Relaxed crystal structures

SrAu2GeSe4 (C2221), relaxed in r2SCAN+rVV10:
{"group": "C222_1", "cell": {"a": 6.853, "b": 10.81, "c": 11.034}, "sites": [["Sr", "4b", 0, 0.2734, 0.25], ["Ge", "4a", 0.0208, 0, 0], ["Au", "8c", 0.5206, 0.0893, 0.0988], ["Se", "8c", 0.217, 0.0051, 0.1804], ["Se", "8c", 0.8134, 0.178, 0.0031]]}
